Computed properties of ScZn2SbS5O (P1)

ScZn2SbS5O was derived from ScZn2SbO6 (R3; itself a constructed crystal) by replacing 83.3% of the O by S in an ordered pattern.

r2SCAN: meta-GGA DFT (our DFT code), gave the structure
HSE06: hybrid DFT (VASP), at the r2SCAN geometry
PBEsol: plane-wave DFT (our DFT code), relaxed for itself

Computing times, on virtual CPUs of a shared AMD EPYC server
Method | k-points | One run
r2SCAN (our DFT code) | 6×6×6 | 2.7 min on 1 CPU
PBEsol (our DFT code) | 6×6×6 | 1.9 min on 1 CPU
r2SCAN+rVV10 (our DFT code) | 6×6×6 | 1.9 min on 1 CPU
SCAN+rVV10 (VASP) | 6×6×6 | not given
HSE06 (VASP) | 3×3×3 | not given
HSE12 (VASP) | 3×3×3 | not given
One run is the wall time to compute the 10-atom cell from scratch, at fixed geometry with those k-points, plus any analysis of its bands, orbitals and charges, which differs between methods.

Spin-orbit coupling is left out of the properties listed below, though the crystal holds Sb. The formation energy's elemental references include the S8 molecule.

The crystal is triclinic (P1). Its primitive cell in JSON:
{"lattice_angstrom": [[-5.903, -1.8074, 3.3807], [-5.7006, 3.6098, 0.3582], [-5.5102, -1.8207, -2.6882]], "species": ["S", "S", "S", "S", "S", "O", "Sc", "Zn", "Zn", "Sb"], "fractional": [[0.5885, 0.9086, 0.1677], [0.9067, 0.1867, 0.5643], [0.1915, 0.573, 0.8717], [0.3492, 0.0661, 0.7368], [0.6653, 0.3944, 0.1089], [0.0371, 0.6587, 0.3932], [0.8123, 0.7797, 0.7152], [0.9808, 0.9545, 0.0182], [0.5531, 0.522, 0.4741], [0.2735, 0.3141, 0.3079]]}

Property | Method and value
Band gap (eV) | r2SCAN gives 0.61, HSE06 gives 1.13, PBEsol gives 0.37
Formation energy (eV/atom) | r2SCAN gives −1.038, PBEsol gives −0.910
Volume per atom (Å³) | r2SCAN gives 18.70, PBEsol gives 18.30
Bulk modulus (GPa) | PBEsol gives 83

In r2SCAN the gap is indirect; the valence edge is mainly S p.

At 0 K, r2SCAN finds no imaginary vibration at the zone centre. Its r2SCAN energy of mixing from ScZn2SbO6 and ScZn2SbS6 in the R3 structure is +22 meV/atom.